Relaxed crystal structures

Ti7Ni4SiB12 (Pmmm), relaxed in r2SCAN:
{"group": "Pmmm", "cell": {"a": 3.197, "b": 3.005, "c": 23.209}, "sites": [["Ti", "1a", 0, 0, 0], ["Ti", "2r", 0, 0.5, 0.1131], ["Ti", "2q", 0, 0, 0.2264], ["Ti", "2r", 0, 0.5, 0.3378], ["B", "2t", 0.5, 0.5, 0.0377], ["B", "2s", 0.5, 0, 0.0754], ["B", "2s", 0.5, 0, 0.1507], ["B", "2t", 0.5, 0.5, 0.1885], ["B", "2t", 0.5, 0.5, 0.2641], ["B", "2s", 0.5, 0, 0.3025], ["Ni", "2s", 0.5, 0, 0.3962], ["Ni", "2r", 0, 0.5, 0.449], ["Si", "1d", 0.5, 0, 0.5]]}

Y2NiBC2 (P4/nmm), relaxed in r2SCAN:
{"group": "P4/nmm", "origin": 2, "cell": {"a": 3.57, "c": 12.792}, "sites": [["Ni", "2a", 0.75, 0.25, 0], ["B", "2c", 0.25, 0.25, 0.0852], ["C", "2c", 0.25, 0.25, 0.2007], ["Y", "2c", 0.25, 0.25, 0.7972], ["Y", "2c", 0.25, 0.25, 0.4006], ["C", "2c", 0.25, 0.25, 0.6054]]}

Ti2NiB3 (R-3m), relaxed in r2SCAN:
{"group": "R-3m", "cell": {"a": 3.01, "c": 44.678}, "sites": [["Ti", "6c", 0, 0, 0.0362], ["Ti", "6c", 0, 0, 0.1086], ["Ni", "6c", 0, 0, 0.1844], ["B", "6c", 0, 0, 0.3335], ["B", "6c", 0, 0, 0.4062], ["B", "6c", 0, 0, 0.261]]}
